Monoclinic HgAl2Ga2Sb4Te from first principles

HgAl2Ga2Sb4Te was modelled from HgGa4Sb4Te (R3m; itself a constructed crystal) by replacing 50% of the Ga by Al in an ordered pattern.

We optimised the atoms and lattice with plane-wave r2SCAN in VASP, keeping the symmetry. For comparison we relaxed it with the hybrid HSE06 (VASP) and PBEsol (VASP).

Computing times, on virtual CPUs of a shared Intel Xeon server
Method | k-points | One run
r2SCAN (VASP) | 5×3×1 | not given
r2SCAN (GPAW) | 5×3×1 | 32 min on 8 CPUs
PBEsol (VASP) | 5×3×1 | not given
mTASK (VASP) | 5×3×1 | not given
HSE06 (VASP) | 4×2×1 | not given
ωB97X (VASP) | 3×2×1 | not given
One run is the wall time to compute the 20-atom cell from scratch, at fixed geometry with those k-points, plus any analysis of its bands, orbitals and charges, which differs between methods. Semilocal runs correct the energies, forces and stresses of HSE06 (VASP) for a coarse k-mesh, and a single run's time leaves them out.

Spin-orbit coupling is left out of the properties listed below, though the crystal holds Hg, Sb and Te. The HSE06 k-mesh is coarse, which can put its gap about 0.05 eV off.

The crystal is monoclinic (Pm). Its primitive cell in fractional coordinates:
a, b, c = 4.407, 7.6, 18.266 Å; α, β, γ = 97.84°, 90°, 90°
Ga 0 0.195 0.5888
Ga 0 0.4006 0.1975
Ga 0 0.5934 0.7815
Ga 0 0.7984 0.393
Al 0.5 0.6959 0.5884
Al 0.5 0.9001 0.1975
Al 0.5 0.0961 0.7849
Al 0.5 0.2982 0.3933
Sb 0 0.052 0.1509
Sb 0.5 0.5501 0.1506
Sb 0 0.2446 0.736
Sb 0.5 0.7465 0.7362
Sb 0.5 0.9481 0.3453
Sb 0 0.4496 0.3451
Sb 0 0.8466 0.5402
Sb 0.5 0.3454 0.5411
Te 0.5 0.1429 0.9292
Te 0 0.6407 0.9274
Hg 0 0.996 0.0002
Hg 0.5 0.5021 0.0002

Band gap (eV): r2SCAN gives 0.58, HSE06 gives 0.97, PBEsol gives 0.25
Formation energy (eV/atom): r2SCAN gives −0.225, HSE06 gives −0.263, PBEsol gives −0.111
Volume per atom (Å³): r2SCAN gives 30.30, HSE06 gives 30.22, PBEsol gives 29.93
Harmonic-mean electron mass (m_e): r2SCAN gives 0.128

In r2SCAN the gap is nearly direct in this ordered cell; the valence edge is mainly Te p and Sb p; the conduction edge is mainly Ga s and Sb s. ωB97X typically makes a semiconductor's gap 4.2 eV too wide. The hybrid ωB97X in the program VASP disagrees on the band gap, giving 4.86 eV.